Relaxed structures: GaP/In0.625Ga0.375P on AlAs0.5P0.5(001)

Each layer is strained to the substrate's lattice, and an alloy is one quasirandom cell.

Bulk In0.625Ga0.375P, strained in its (001) plane (In0.625Ga0.375P), relaxed in r2SCAN+rVV10:
{"group": "Pm", "cell": {"a": 7.869, "b": 7.869, "c": 11.744, "beta": 90.0}, "sites": [["Ga", "1a", 0.5045, 0, 0.5684], ["Ga", "1b", 0.5037, 0.5, 0.5676], ["Ga", "1b", 0.5049, 0.5, 0.0572], ["Ga", "1b", 0.9953, 0.5, 0.5667], ["Ga", "2c", 0.745, 0.2542, 0.8081], ["In", "1a", 0.504, 0, 0.058], ["In", "1a", 0.9944, 0, 0.5672], ["In", "1a", 0.9959, 0, 0.0575], ["In", "1b", 0.9965, 0.5, 0.0571], ["In", "2c", 0.2544, 0.2548, 0.8081], ["In", "2c", 0.2556, 0.2551, 0.3169], ["In", "2c", 0.7455, 0.2552, 0.3175], ["P", "1a", 0.2497, 0, 0.1878], ["P", "1a", 0.2629, 0, 0.6822], ["P", "1a", 0.7359, 0, 0.697], ["P", "1a", 0.7504, 0, 0.1921], ["P", "1b", 0.2493, 0.5, 0.6729], ["P", "1b", 0.2643, 0.5, 0.177], ["P", "1b", 0.7367, 0.5, 0.1813], ["P", "1b", 0.7491, 0.5, 0.6876], ["P", "2c", 0.5022, 0.2499, 0.4554], ["P", "2c", 0.5121, 0.2633, 0.9349], ["P", "2c", 0.9874, 0.2498, 0.9247], ["P", "2c", 0.9991, 0.264, 0.4455]]}

A superlattice of the two layers (31 Ga, 17 In and 48 P atoms), relaxed in r2SCAN:
96
Lattice="7.8687 0 0 0 7.8687 0 0 0 33.5658" pbc="T T T"
Ga 0.013 0 0.663
Ga 3.928 0 0.697
Ga 0.013 3.934 0.697
Ga 3.927 3.934 0.707
P 1.962 0 2.014
P 5.912 0 1.996
P 1.967 3.934 2.03
P 5.907 3.934 2.01
Ga 1.967 1.965 3.338
Ga 5.908 1.965 3.326
Ga 1.967 5.904 3.338
Ga 5.908 5.904 3.326
P 0 1.966 4.655
P 3.94 1.965 4.651
P 0 5.903 4.655
P 3.94 5.904 4.651
Ga 0.001 0 5.973
Ga 3.939 0 5.972
Ga 0.001 3.934 5.972
Ga 3.939 3.934 5.972
P 1.969 0 7.29
P 5.905 0 7.293
P 1.967 3.934 7.294
P 5.906 3.934 7.297
Ga 1.967 1.964 8.615
Ga 5.907 1.964 8.615
Ga 1.967 5.904 8.615
Ga 5.907 5.904 8.615
P 0.002 1.96 9.943
P 3.937 1.964 9.928
P 0.002 5.909 9.943
P 3.937 5.904 9.928
Ga 3.937 3.934 11.24
Ga 0 0 11.284
Ga 3.937 0 11.251
Ga 0 3.934 11.251
P 1.989 0 12.59
P 5.882 0 12.597
P 1.973 3.934 12.557
P 5.898 3.934 12.563
Ga 1.985 1.983 13.895
Ga 5.884 1.983 13.905
Ga 1.985 5.886 13.895
Ga 5.884 5.885 13.905
P 0.006 1.967 15.17
P 3.929 2.049 15.25
P 3.929 5.819 15.25
P 0.006 5.901 15.17
In 0.012 0 16.719
In 3.922 0 16.719
In 0.011 3.934 16.717
Ga 3.922 3.934 16.667
P 2.088 3.934 18.135
P 5.78 3.934 18.092
P 5.902 0 18.235
P 1.966 0 18.278
In 5.859 2.013 19.702
In 5.859 5.856 19.702
In 2.011 2.011 19.762
In 2.011 5.857 19.762
P 7.84 2.079 21.224
P 7.84 5.789 21.224
P 3.967 1.967 21.346
P 3.967 5.902 21.346
In 7.815 0 22.644
Ga 7.82 3.934 22.64
Ga 3.974 0 22.663
Ga 3.967 3.934 22.651
P 1.959 3.934 23.872
P 2.067 0 23.984
P 5.891 3.934 24.053
P 5.788 0 24.167
In 2.003 2.007 25.457
Ga 5.859 2.004 25.454
In 2.003 5.862 25.457
Ga 5.859 5.865 25.454
P 7.765 1.97 26.808
P 7.765 5.899 26.808
P 4.033 2.081 26.941
P 4.033 5.788 26.941
In 7.822 0 28.349
In 3.974 0 28.359
Ga 3.984 3.934 28.386
In 7.833 3.934 28.356
P 1.96 0 29.843
P 2.064 3.934 29.752
P 5.815 3.934 29.845
P 5.903 0 29.937
In 1.987 1.991 31.358
In 5.888 1.992 31.426
In 1.987 5.877 31.358
In 5.888 5.877 31.426
P 0.022 1.986 32.932
P 0.022 5.882 32.932
P 3.918 1.972 32.966
P 3.918 5.897 32.966
